Crystal record: LaIrSbO (P4/nmm)

The starting structure is a guess, made by putting other elements into a known structure and scaling its cell.

How was it computed?
Our DFT code relaxed the cell in r2SCAN, with our DFT code's soft PAW datasets, plane waves to 500 eV, Gaussian smearing of 0.1 eV. A copy was also relaxed with PBEsol (our DFT code) and the machine-learned potential SevenNet-l3i5.

Computing times, on virtual CPUs of a shared AMD EPYC server
Method | k-points | One run
r2SCAN (our DFT code) | 9×9×4 | 38 s on 1 CPU
r2SCAN (VASP) | 9×9×4 | not given
PBEsol (our DFT code) | 9×9×4 | 38 s on 1 CPU
r2SCAN-L (VASP) | 9×9×4 | not given
r2SCAN (our DFT code, second run) | 9×9×4 | 43 s on 1 CPU
HSE06 (our DFT code) | 9×9×4 | 48 s on 8 CPUs
HSEsol+SOC (our DFT code) | 9×9×4 | 4.9 min on 16 CPUs
SevenNet-l3i5 | n/a | under 1 s on 1 CPU
One run is the wall time to compute the 8-atom cell from scratch, at fixed geometry with those k-points, plus any analysis of its bands, orbitals and charges, which differs between methods.

The density of states is a broadened average over interpolated bands, and can be 20% or more from the value at the Fermi level itself.

Where are the atoms?
Tetragonal, P4/nmm (No. 129, origin choice 1), with a = 4.221 Å, c = 9.022 Å
O 2b (0, 0, 1/2)
Sb 2c (0, 1/2, 0.169)
La 2c (1/2, 0, 0.372)
Ir 2a (0, 0, 0)

What does the calculation predict?
Formation energy (eV/atom): r2SCAN gives −1.918, PBEsol gives −1.754, SevenNet-l3i5 gives −1.713
Volume per atom (Å³): r2SCAN gives 20.10, PBEsol gives 19.38, SevenNet-l3i5 gives 20.93
Bulk modulus (GPa): PBEsol gives 96, SevenNet-l3i5 gives 76
Density of states at E_F (states/eV per atom): r2SCAN gives 0.31, PBEsol gives 0.33
Shear modulus (GPa): PBEsol gives 51, SevenNet-l3i5 gives 22
Debye temperature from elasticity (K): PBEsol gives 279, SevenNet-l3i5 gives 186
Highest phonon at Γ (cm⁻¹): PBEsol gives 379, SevenNet-l3i5 gives 370

It has no band gap in r2SCAN. It has none in HSE06 or HSEsol+SOC either.

What is known of its stability?
At 0 K, PBEsol finds no imaginary vibration at the zone centre.